Relaxed structures: amorphous SiO2/HfO2 with an oxide layer of 75% Ce and 25% Y

Each slab has the added oxide between SiO2 below and HfO2 above. Learned potentials melted, quenched and relaxed it. DFT then relaxed only its middle, for up to 12 steps.

A slab (Ce6Hf24O111Si24Y2), relaxed in r2SCAN:
167
Lattice="10.5 0 0 0 10.5 0 0 0 29" pbc="T T F"
O 4.05 3.231 5.107
O 6.595 4.036 5.18
O 1.349 4.02 5.36
O 7.47 6.649 5.37
O 6.12 1.372 5.517
O 5.039 7.69 5.525
O 3.249 5.728 5.59
Si 5.555 2.891 5.692
O 6.96 9.418 5.727
Si 2.902 4.169 5.84
O 9.084 4.483 5.778
Si 7.578 5.099 5.944
Si 6.583 7.89 6.006
O 8.576 0.774 6.198
Si 0.034 3.964 6.344
Si 3.808 7.034 6.354
Si 7.029 0.372 6.453
O 2.605 8.134 6.464
O 0.008 2.388 6.732
O 0.534 10.145 6.696
Si 9.966 0.881 7.008
O 5.448 2.96 7.298
Si 1.488 8.949 7.35
O 2.979 3.756 7.431
O 0.316 5.029 7.535
O 6.995 5.216 7.479
O 6.71 7.757 7.631
O 4.504 6.445 7.728
O 0.514 7.755 7.905
O 6.599 0.377 8.077
Si 6.077 6.374 8.198
Si 4.164 3.02 8.255
O 2.411 9.719 8.435
O 9.461 0.794 8.538
Si 0.559 6.25 8.546
O 3.743 1.508 8.664
Si 7.9 0.839 9.144
O 1.973 6.104 9.327
Si 3.037 0.283 9.422
O 4.413 3.88 9.611
O 9.861 6.229 9.599
O 7.986 2.385 9.671
O 6.141 6.296 9.794
O 4.21 10.106 10.328
O 1.8 0.72 10.354
O 7.698 10.487 10.527
O 8.891 4.434 10.897
Si 2.09 6.533 10.888
Si 8.913 2.861 10.963
O 2.888 7.943 10.993
O 10.498 2.4 11.137
Si 3.793 4.082 11.082
Si 9.506 5.978 11.229
Si 6.655 6.883 11.214
O 8.246 7.139 11.248
O 2.655 2.93 11.32
Si 4.144 8.87 11.379
Si 1.445 1.806 11.486
O 3.17 5.487 11.508
O 5.646 8.2 11.527
O 0.666 6.47 11.641
Si 7.65 0.474 12.096
O 8.217 1.995 12.185
O 4.893 3.738 12.222
O 6.328 5.888 12.415
O 6.159 0.444 12.749
O 3.824 9.522 12.834
O 1.839 1.211 12.947
O 9.341 5.54 12.911
O 8.529 9.9 12.974
Ce 4.26 1.762 13.067
Hf 5.572 5.018 13.985
Ce 5.436 9.164 14.228
Si 8.821 5.945 14.333
O 4.638 6.938 14.306
O 8.938 7.602 14.432
Si 8.82 9.248 14.429
O 5.736 2.966 14.534
O 3.216 3.532 14.488
O 4.063 0.741 14.844
O 0.154 2.196 14.938
O 7.379 5.457 14.904
O 10.268 9.583 15.043
Y 1.582 0.4 15.114
Ce 1.085 3.802 15.387
O 9.966 5.513 15.431
O 7.517 9.518 15.367
Y 0.472 7.492 15.876
O 5.013 5.1 16.089
Ce 4.44 2.791 16.199
O 2.2 5.884 16.247
O 5.01 8.802 16.171
Hf 4.116 6.884 16.264
O 2.128 8.872 16.259
O 2.269 2.063 16.432
O 5.782 7.072 17.715
Ce 7.058 9.119 17.687
Ce 7.185 5.389 17.797
O 8.493 7.311 17.813
O 5.904 0.546 17.869
O 5.932 3.415 17.904
O 0.778 3.827 17.936
O 0.764 0.269 18
O 8.508 3.588 18.027
O 0.692 7.27 18.011
O 8.493 0.352 18.061
O 3.31 3.774 18.128
O 3.255 0.299 18.21
O 3.273 7.245 18.194
Hf 1.946 5.518 18.435
Hf 2.017 9.105 18.356
Hf 1.931 1.981 18.458
Hf 7.27 1.953 18.541
Hf 9.729 7.304 19.545
O 5.763 8.987 19.53
Hf 4.665 0.249 19.61
Hf 9.862 0.196 19.573
Hf 9.856 3.81 19.567
O 5.784 5.439 19.632
Hf 4.708 7.225 19.628
Hf 4.668 3.725 19.652
O 0.445 2.043 19.815
O 0.501 5.533 19.83
O 0.528 8.996 19.785
O 8.492 5.522 19.909
O 5.812 1.983 19.989
O 8.516 8.99 19.996
O 3.252 2.044 20.067
O 8.499 2.008 20.112
O 3.258 5.491 20.059
O 3.292 8.993 20.056
O 4.404 0.257 21.718
O 9.652 0.258 21.711
O 4.401 3.754 21.719
O 9.651 3.755 21.713
O 4.399 7.252 21.712
O 9.648 7.253 21.707
O 1.874 0.257 21.912
O 7.121 0.253 21.909
O 1.871 3.755 21.913
O 7.12 3.752 21.911
O 1.867 7.255 21.901
O 7.119 7.254 21.901
Hf 2.988 2.006 22.203
Hf 8.236 2.004 22.196
Hf 2.985 5.506 22.196
Hf 8.235 5.504 22.19
Hf 2.985 9.004 22.194
Hf 8.235 9.003 22.188
Hf 0.398 0.253 23.299
Hf 5.649 0.251 23.303
Hf 0.396 3.754 23.302
Hf 5.649 3.753 23.304
Hf 0.396 7.254 23.294
Hf 5.648 7.252 23.296
O 1.542 2.005 23.726
O 4.351 2.007 23.682
O 6.793 2.001 23.722
O 9.599 2.006 23.673
O 1.54 5.507 23.72
O 4.349 5.507 23.674
O 6.793 5.505 23.718
O 9.598 5.509 23.669
O 1.542 9.001 23.718
O 4.351 9.002 23.668
O 6.794 9 23.718
O 9.6 9.005 23.664

A slab (Ce6Hf24O111Si24Y2), relaxed in r2SCAN:
167
Lattice="10.5 0 0 0 10.5 0 0 0 29" pbc="T T F"
O 5.556 5.339 5.05
O 2.915 6.08 5.077
O 3.831 10.454 5.09
O 4.749 7.971 5.171
O 6.627 9.704 5.194
O 1.243 9.675 5.325
O 7.293 3.114 5.603
Si 4.431 6.442 5.556
O 9.223 9.119 5.593
Si 5.069 9.499 5.63
O 1.045 4.351 5.711
O 0.517 7.113 5.709
Si 2.395 0.167 5.888
O 1.891 1.73 5.943
O 9.864 2.401 6.014
Si 6.113 4.17 6.049
Si 1.555 5.878 5.967
Si 0.204 8.68 6.101
Si 7.862 9.688 6.27
Si 0.844 2.901 6.447
O 4.822 3.277 6.521
Si 8.362 2.306 6.58
O 8.015 0.734 6.759
O 4.457 6.346 7.17
O 5.171 9.845 7.229
O 6.718 4.893 7.388
O 2.683 10.059 7.375
O 1.917 5.953 7.548
O 7.599 8.615 7.485
O 0.293 8.938 7.708
Si 4.509 2.993 8.101
O 8.348 3.036 8.051
O 0.941 3.118 8.061
Si 3.371 5.82 8.233
Si 4.021 10.445 8.21
O 3.85 1.557 8.3
Si 7.117 3.914 8.631
O 3.652 4.265 8.65
O 5.906 2.88 8.927
O 9.945 5.021 9.084
Si 7.821 8.65 9.096
Si 0.161 8.924 9.316
O 8.199 7.123 9.441
Si 0.451 3.783 9.464
O 9.14 9.578 9.549
O 3.346 6.391 9.738
O 4.17 9.846 9.672
O 0.195 7.403 9.876
O 7.332 4.742 9.956
Si 9.51 6.311 9.967
O 6.669 9.295 9.979
O 1.169 9.78 10.226
O 10.215 2.572 10.287
O 1.59 4.443 10.411
Si 5.327 9.775 10.839
Si 2.942 5.239 10.886
Ce 8.908 1.328 11.319
O 4.121 4.217 11.274
O 5.669 0.757 11.442
Si 7.807 4.821 11.523
O 9.148 5.744 11.46
O 8.028 3.217 11.839
O 4.942 8.684 11.944
Si 1.197 9.796 11.895
O 10.316 0.183 12.232
O 2.72 6.22 12.171
Ce 5.472 2.884 12.43
O 6.609 5.314 12.434
O 0.98 8.284 12.448
O 2.506 10.452 12.506
Y 4.962 6.679 13.203
Si 1.849 7.158 13.258
O 6.796 1.83 13.784
O 4.085 2.024 13.861
O 3.11 7.87 14.015
O 4.418 4.558 14.055
Ce 4.026 9.986 14.056
O 1.013 6.213 14.191
O 5.699 8.297 14.427
Si 3.801 3.308 14.877
O 2.213 3.301 15.221
O 7.482 3.984 15.626
O 2.809 0.132 15.771
O 0.07 0.22 15.901
Ce 6.798 1.854 15.897
O 5.301 10.344 15.926
Y 0.83 5.051 15.959
O 7.866 10.242 15.956
O 4.669 3.032 16.218
O 9.281 6.114 16.172
O 6.641 6.534 16.204
Hf 6.648 8.679 16.159
Hf 1.285 1.67 16.277
O 10.345 3.173 16.349
Si 7.804 5.397 16.321
Hf 3.905 10.345 17.534
Ce 9.425 10.182 17.598
O 8.101 1.802 17.747
O 2.819 4.905 17.749
O 2.958 8.479 17.723
O 2.782 1.695 17.763
O 8.082 8.254 17.766
O 8.111 4.966 17.944
O 5.534 8.734 17.902
O 0.243 8.332 18.042
O 5.404 1.432 18.104
Ce 4.232 6.726 18.082
O 0.296 1.527 18.153
O 5.452 4.876 18.175
O 0.195 5.062 18.169
Hf 4.237 3.227 18.312
Hf 9.53 3.241 18.353
Hf 9.463 6.774 18.403
O 2.885 10.289 19.434
Hf 1.65 8.556 19.508
O 8.073 10.262 19.453
Hf 6.851 1.435 19.578
Hf 1.668 4.995 19.596
Hf 6.863 4.967 19.639
Hf 6.857 8.584 19.582
Hf 1.685 1.422 19.652
O 2.779 6.743 19.691
O 8.053 3.249 19.807
O 2.819 3.254 19.793
O 8.048 6.738 19.829
O 5.52 3.197 20.032
O 0.281 3.26 20.02
O 5.539 6.815 19.957
O 0.285 6.747 20.058
O 0.428 10.217 20.058
O 5.667 10.223 20.126
O 1.473 1.491 21.706
O 6.723 1.491 21.704
O 1.474 4.991 21.708
O 6.724 4.993 21.706
O 1.477 8.486 21.71
O 6.725 8.489 21.706
O 4.197 1.499 21.899
O 9.446 1.49 21.898
O 4.195 5.002 21.901
O 9.447 4.994 21.902
O 4.197 8.497 21.901
O 9.448 8.491 21.901
Hf 0.062 3.242 22.188
Hf 5.311 3.25 22.188
Hf 0.066 6.743 22.193
Hf 5.314 6.748 22.19
Hf 0.062 10.242 22.188
Hf 5.312 10.247 22.187
Hf 2.726 1.497 23.29
Hf 7.974 1.49 23.288
Hf 2.726 4.998 23.294
Hf 7.977 4.992 23.291
Hf 2.729 8.495 23.294
Hf 7.978 8.491 23.291
O 1.43 3.248 23.663
O 3.873 3.249 23.714
O 6.68 3.246 23.662
O 9.121 3.24 23.711
O 1.435 6.742 23.669
O 3.878 6.75 23.721
O 6.685 6.743 23.664
O 9.126 6.743 23.718
O 1.431 10.247 23.663
O 3.872 10.249 23.712
O 6.679 10.245 23.662
O 9.122 10.241 23.712

A slab (Ce6Hf24O111Si24Y2), relaxed in r2SCAN:
167
Lattice="10.5 0 0 0 10.5 0 0 0 29" pbc="T T F"
O 7.792 6.409 5.039
O 5.131 6.697 5.147
O 9.318 0.576 5.152
O 4.4 3.028 5.229
O 6.5 4.325 5.192
O 0.735 9.336 5.176
O 9.634 3.344 5.323
O 1.735 3.892 5.414
O 2.828 7.731 5.436
O 7.236 1.981 5.478
O 10.344 5.91 5.53
Si 6.416 5.857 5.614
Si 8.843 1.992 5.813
Si 5.953 2.95 5.794
O 9.013 8.357 5.792
Si 0.259 4.372 5.933
Si 9.833 9.723 5.889
Si 9.035 6.769 5.994
Si 2.049 9.017 6.034
Si 3.193 3.701 6.142
O 2.794 10.474 6.141
Si 3.943 6.858 6.249
O 3.531 5.275 6.623
O 6.294 5.914 7.243
O 3.059 2.506 7.264
O 9.304 1.963 7.382
O 5.747 2.725 7.383
Si 2.815 0.906 7.494
O 4.352 7.884 7.486
O 1.593 8.544 7.516
O 9.842 10.011 7.489
O 0.318 4.396 7.561
O 8.743 6.346 7.567
Si 10.226 0.905 8.216
O 1.346 0.961 8.185
Si 7.461 5.685 8.345
O 3.918 0.04 8.379
O 1.685 6.269 8.611
O 7.516 4.09 8.662
Si 4.305 8.982 8.701
Si 6.211 3.127 8.835
Si 0.794 4.958 8.978
Si 1.739 7.822 8.981
O 5.734 9.107 9.448
O 3.137 8.364 9.638
O 6.623 1.815 9.678
O 5.005 3.817 9.672
O 7.101 6.437 9.729
O 9.821 1.03 9.769
O 1.829 4.036 9.861
O 9.986 5.124 9.871
O 0.689 7.998 10.217
O 8.078 9.755 10.625
Si 6.503 9.381 10.839
Si 9.093 0.44 11.065
Si 6.577 1.663 11.29
Si 4.864 4.101 11.272
Si 6.614 6.477 11.291
Si 1.942 4.395 11.458
O 5.228 5.649 11.456
O 5.928 0.217 11.621
O 1.997 6.046 11.595
O 8.179 1.697 11.717
Y 9.276 4.332 11.672
Si 0.879 7.237 11.673
O 6.382 8.034 11.718
O 3.417 3.819 11.931
O 5.891 2.976 11.962
O 10.139 0.032 12.19
O 10.058 6.49 12.205
O 0.759 3.68 12.274
O 7.663 5.766 12.252
O 1.151 8.445 12.746
Si 0.043 9.486 13.372
O 9.211 8.695 13.915
O 9.12 4.461 13.988
Hf 8.99 6.612 13.959
O 3.899 1.046 14.362
O 5.324 4.725 14.361
O 1.897 4.604 14.674
O 0.604 10.239 14.676
Ce 3.723 3.319 14.908
O 7.316 6.516 14.984
Ce 0.268 3.28 15.134
O 3.46 7.122 15.126
Ce 7.111 4.001 15.267
O 10.37 6.792 15.369
Ce 2.988 10.332 15.597
O 1.942 2.123 15.777
Ce 5.325 6.758 15.891
O 5.395 2.756 16.18
Ce 1.905 6.229 16.346
Y 10.087 8.823 16.294
O 4.903 9.187 16.304
O 8.785 3.25 16.403
O 1.714 8.718 16.516
O 3.818 4.903 16.706
O 0.636 4.43 16.923
O 6.421 5.031 17.003
O 6.473 7.735 17.984
Hf 5.126 3.746 18.061
O 0.263 7.322 18.056
O 3.184 10.3 18.123
O 3.416 7.643 18.238
O 10.458 9.963 18.153
O 10.398 2.177 18.289
O 3.384 2.567 18.252
Hf 4.938 9.04 18.281
O 6.933 2.763 18.417
Hf 1.533 3.483 18.538
Hf 8.857 3.599 18.477
Hf 1.631 8.956 18.654
O 2.393 5.22 18.914
O 8.317 5.494 18.976
O 5.234 5.339 19.448
O 5.321 0.119 19.456
O 10.483 4.505 19.496
Hf 6.876 6.716 19.649
O 8.368 0.068 19.676
Hf 10.183 6.447 19.744
Hf 10.216 0.811 19.758
Hf 3.39 1.184 19.77
Hf 6.892 1.338 19.874
Hf 3.538 6.435 19.86
O 1.611 10.413 20.094
O 1.738 2.464 20.283
O 5.038 2.514 20.273
O 8.67 2.548 20.278
O 1.608 7.575 20.265
O 8.607 7.649 20.293
O 5.113 7.867 20.25
O 3.365 1.306 21.925
O 6.866 1.307 21.927
O 10.368 1.305 21.925
O 3.368 6.557 21.917
O 6.869 6.557 21.919
O 10.368 6.556 21.917
O 3.364 3.832 22.112
O 6.866 3.833 22.115
O 10.368 3.832 22.115
O 3.373 9.085 22.114
O 6.871 9.086 22.111
O 10.367 9.084 22.115
Hf 1.616 2.715 22.407
Hf 5.115 2.717 22.405
Hf 8.616 2.717 22.406
Hf 1.62 7.969 22.398
Hf 5.121 7.969 22.398
Hf 8.618 7.968 22.401
Hf 3.37 0.052 23.508
Hf 6.869 0.053 23.509
Hf 10.368 0.052 23.509
Hf 3.367 5.305 23.501
Hf 6.868 5.305 23.503
Hf 10.369 5.304 23.503
O 1.615 1.345 23.883
O 5.113 1.349 23.881
O 8.62 1.347 23.881
O 1.618 4.155 23.932
O 5.115 4.159 23.927
O 8.617 4.157 23.93
O 1.616 6.597 23.87
O 5.118 6.6 23.872
O 8.62 6.598 23.875
O 1.62 9.403 23.928
O 5.123 9.406 23.93
O 8.616 9.404 23.933

A slab (Ce6Hf24O111Si24Y2), relaxed in r2SCAN:
167
Lattice="10.5 0 0 0 10.5 0 0 0 30" pbc="T T F"
O 3.676 7.601 5.492
O 3.082 10.198 5.625
O 5.307 5.463 5.707
O 2.122 2.226 5.788
O 2.661 4.949 5.782
O 0.123 4.007 5.983
O 5.762 9.239 5.998
Si 3.829 6.07 6.089
O 0.396 0.261 6.216
O 7.866 4.524 6.24
O 7.292 7.121 6.232
Si 4.127 9.036 6.171
O 8.884 2.026 6.341
Si 1.704 3.715 6.345
O 8.358 9.813 6.295
Si 1.979 0.696 6.364
Si 6.698 5.622 6.588
Si 9.169 3.607 6.666
Si 7.172 8.71 6.664
Si 9.377 0.523 6.794
O 3.804 6.419 7.671
O 4.008 9.13 7.787
O 1.901 3.538 7.947
O 2.336 0.606 7.959
O 6.119 5.39 8.139
O 9.402 3.874 8.251
O 7.287 8.563 8.298
O 9.405 0.626 8.421
O 8.967 6.445 8.534
Si 3.455 10.267 8.783
Si 4.685 5.792 8.863
O 9.751 8.743 9.003
Si 9.754 5.168 9.156
O 0.86 5.498 9.208
Si 8.414 7.812 9.209
O 4.608 0.813 9.305
Si 2.015 4.348 9.321
O 3.579 4.745 9.475
Si 9.827 10.219 9.64
O 2.867 9.325 10.011
O 5.159 6.526 10.237
O 0.727 0.051 10.354
O 1.531 3.461 10.561
O 6.798 1.281 10.714
Si 5.185 1.366 10.714
O 9.211 4.819 10.657
O 8.343 7.682 10.831
O 8.785 10.3 10.845
Si 1.586 9.35 11.034
O 4.986 2.922 11.132
O 0.554 8.049 11.212
Si 7.698 0.49 11.775
Si 5.462 6.111 11.799
O 4.493 0.514 11.864
O 6.938 5.445 11.907
Si 9.588 7.868 11.94
Si 8.506 5.129 12.075
Si 1.471 3.514 12.183
O 4.406 5.011 12.435
Si 4.321 3.387 12.528
O 2.161 9.603 12.512
O 0.254 2.552 12.633
O 2.84 2.756 12.6
O 9.352 6.404 12.733
O 5.276 7.407 12.705
O 6.841 9.948 12.662
O 1.519 4.967 12.863
O 8.43 1.351 12.969
O 9.498 8.954 13.113
O 8.621 3.945 13.172
Ce 4.471 9.369 13.162
Si 9.418 2.558 13.543
O 4.822 2.885 14.018
O 0.895 7.394 14.473
Ce 7.949 9.816 14.628
O 3.381 0.618 14.725
Ce 2.497 5.861 14.667
O 3.258 8.297 14.672
Ce 1.384 9.558 14.689
O 7.721 7.481 14.797
Si 3.657 2.203 15.041
O 9.727 2.207 15.072
Hf 9.643 6.753 15.067
O 5.742 9.194 15.075
O 2.431 3.227 15.331
O 10.452 5.016 15.374
O 4.72 5.726 15.357
O 9.717 9.163 15.707
Hf 5.996 7.177 15.764
O 7.135 0.63 16.176
O 4.502 2.084 16.453
Y 0.503 3.369 16.6
O 1.482 9.804 16.695
Y 5.536 4.08 16.777
O 7.077 5.813 16.836
O 2.236 6.025 16.763
Ce 4.797 10.331 16.819
O 9.688 7.039 17.062
O 5.883 8.189 17.516
Hf 10.4 8.854 17.672
Hf 7.857 1.429 17.866
O 9.49 2.676 18.133
O 6.856 3.07 18.088
O 9.386 0.017 18.319
O 4.593 5.016 18.411
Hf 8.186 6.552 18.421
O 3.752 9.366 18.356
O 1.845 3.852 18.519
O 6.075 0.217 18.646
Ce 2.532 5.987 18.807
O 1.428 8.109 18.858
O 9.244 5.188 19.185
O 8.945 8.258 19.172
O 1.779 0.996 19.347
Hf 5.404 8.45 19.519
O 6.628 6.762 19.73
Hf 2.233 9.719 19.897
Hf 8.97 3.428 19.961
O 4.107 6.978 20.04
O 7.922 1.439 20.068
Hf 2.227 2.773 20.135
O 4.169 1.908 20.157
Hf 8.927 9.995 20.234
Hf 5.414 5.198 20.26
Hf 5.775 1.005 20.502
O 7.082 4.042 20.732
O 6.972 9.451 20.725
O 0.303 3.386 20.771
O 3.607 4.293 20.759
O 0.299 9.568 20.767
O 4.097 9.612 20.763
O 2.015 0.205 22.396
O 5.515 0.208 22.39
O 9.006 0.207 22.392
O 2.017 5.457 22.4
O 5.519 5.46 22.402
O 9.008 5.458 22.404
O 2.019 2.928 22.589
O 5.516 2.931 22.594
O 9.014 2.932 22.592
O 2.018 8.178 22.591
O 5.521 8.178 22.595
O 9.017 8.178 22.591
Hf 0.267 4.045 22.881
Hf 3.768 4.045 22.882
Hf 7.265 4.048 22.885
Hf 0.267 9.293 22.877
Hf 3.77 9.292 22.875
Hf 7.267 9.294 22.876
Hf 2.017 1.456 23.979
Hf 5.515 1.454 23.979
Hf 9.013 1.457 23.978
Hf 2.018 6.708 23.983
Hf 5.519 6.707 23.988
Hf 9.016 6.708 23.988
O 0.26 0.16 24.348
O 3.769 0.158 24.349
O 7.262 0.161 24.35
O 0.268 2.601 24.401
O 3.764 2.6 24.408
O 7.265 2.603 24.408
O 0.268 5.411 24.355
O 3.768 5.41 24.357
O 7.264 5.411 24.366
O 0.268 7.854 24.406
O 3.768 7.853 24.406
O 7.27 7.856 24.41

A slab (Ce6Hf24O111Si24Y2), relaxed in r2SCAN:
167
Lattice="10.5 0 0 0 10.5 0 0 0 29" pbc="T T F"
O 2.317 4.683 5.004
O 4.77 3.497 5.197
O 10.159 4.002 5.166
O 4.715 6.122 5.275
O 7.372 3.883 5.556
Si 3.841 4.795 5.596
O 1.594 2.268 5.778
Si 1.159 3.825 5.793
O 6.919 7.622 5.808
O 6.469 1.469 6.03
Si 6.066 3.047 6.08
Si 8.874 3.632 6.118
O 2.811 0.039 6.15
O 8.157 9.908 6.151
Si 5.41 7.195 6.285
O 8.982 2.022 6.411
O 4.389 8.449 6.353
O 9.612 7.793 6.565
Si 7.846 0.887 6.707
Si 8.081 8.376 6.692
Si 2.26 1.358 6.926
Si 3.17 9.232 7.043
O 3.602 4.779 7.195
O 1.856 8.238 7.21
O 1.033 4.197 7.379
O 8.996 4.578 7.441
O 3.384 2.216 7.739
O 5.712 3.369 7.652
Si 0.318 7.854 7.686
O 5.585 6.609 7.8
O 1.217 0.791 8.029
Si 4.162 3.597 8.138
O 7.768 0.681 8.293
Si 10.361 4.846 8.293
O 7.567 8.204 8.251
O 3.718 9.927 8.42
O 0.245 6.421 8.459
O 10.392 9.069 8.662
Si 6.399 7.389 9.003
Si 0.339 0.062 9.2
O 9.679 1.095 9.75
O 4.473 3.705 9.733
Si 8.033 1.06 9.809
O 10.372 4.306 9.809
O 5.422 8.406 9.77
Si 4.076 9.277 9.861
O 7.006 2.302 10.137
O 7.091 6.46 10.115
O 2.85 8.278 10.246
O 1.146 10.201 10.575
Si 5.705 3.095 10.72
O 4.182 0.013 10.873
O 7.68 10.417 10.914
Si 1.691 8.779 11.275
O 6.307 4.434 11.431
Si 7.108 5.877 11.64
O 0.745 7.535 11.686
Ce 0.225 5.22 11.761
O 4.831 2.457 11.909
O 8.619 5.625 12.138
Ce 3.159 1.013 12.433
Si 7.608 0.055 12.515
O 2.097 4.169 12.529
O 3.271 6.725 12.555
Ce 4.271 5.124 12.727
O 6.137 6.589 12.706
O 2.288 9.414 12.655
O 8.016 1.585 12.924
O 6.111 10.279 13.046
O 8.596 9.519 13.293
O 9.971 3.352 13.456
O 0.289 5.731 13.946
Y 1.776 7.481 13.992
O 1.905 1.681 14.137
Si 9.037 2.172 14.053
O 3.994 0.351 14.395
O 4.194 3.634 14.398
Si 5.503 10.389 14.539
Si 9.482 9.787 14.644
O 9.811 0.884 14.659
Ce 1.779 3.688 14.745
O 7.176 5.079 14.719
O 0.36 9.014 14.697
Hf 9.213 4.945 14.965
O 2.675 5.74 15.197
O 8.317 2.907 15.319
O 2.962 8.584 15.435
O 5.85 9.091 15.442
O 6.251 1.01 15.493
Ce 5.969 3.459 15.608
Y 6.743 7.056 15.569
Ce 2.121 10.252 15.898
O 8.96 6.623 16.037
O 8.631 9.373 15.969
O 0.011 3.928 16.154
O 5.068 5.851 16.253
Si 3.493 5.661 16.629
Hf 6.921 10.226 16.963
O 0.77 1.195 17.193
O 3.165 4.127 17.183
O 0.906 8.963 17.429
O 6.379 3.728 17.525
Hf 9.65 8.024 17.545
O 8.238 1.111 17.607
Hf 9.818 2.567 17.626
O 2.89 6.731 17.667
O 7.233 8.069 17.674
O 3.011 0.139 18.062
O 5.896 0.164 18.577
O 8.705 3.91 18.702
O 0.774 3.746 18.755
O 9.94 6.559 18.82
Hf 0.915 0.05 18.912
O 9.54 9.518 18.945
Hf 2.905 3.828 19.263
O 4.6 2.544 19.351
O 4.535 5.125 19.442
O 4.701 8.195 19.416
O 10 1.468 19.474
Hf 6.219 3.894 19.455
Hf 2.944 7.333 19.526
Hf 6.507 7.541 19.488
Hf 8.223 0.503 19.629
Hf 4.096 0.638 19.575
Hf 10.013 4.85 19.756
O 2.271 1.847 20.003
O 1.934 5.583 20.119
O 7.143 5.682 20.071
O 2.021 9.095 20.05
O 7.173 2.166 20.168
O 7.305 9.166 20.189
O 3.407 0.374 21.724
O 8.659 0.367 21.732
O 3.405 3.875 21.729
O 8.656 3.873 21.732
O 3.401 7.383 21.727
O 8.653 7.372 21.731
O 0.882 0.375 21.919
O 6.133 0.373 21.925
O 0.88 3.876 21.92
O 6.133 3.874 21.926
O 0.877 7.376 21.92
O 6.128 7.374 21.923
Hf 1.998 2.125 22.21
Hf 7.248 2.123 22.218
Hf 1.994 5.627 22.211
Hf 7.245 5.626 22.216
Hf 1.997 9.125 22.208
Hf 7.246 9.123 22.216
Hf 4.661 0.372 23.31
Hf 9.915 0.371 23.312
Hf 4.661 3.873 23.313
Hf 9.913 3.873 23.313
Hf 4.658 7.375 23.311
Hf 9.911 7.374 23.312
O 0.562 2.122 23.733
O 3.369 2.126 23.681
O 5.809 2.123 23.738
O 8.622 2.125 23.687
O 0.559 5.624 23.735
O 3.365 5.629 23.682
O 5.806 5.624 23.739
O 8.619 5.626 23.686
O 0.561 9.124 23.735
O 3.368 9.13 23.682
O 5.809 9.122 23.738
O 8.619 9.123 23.689
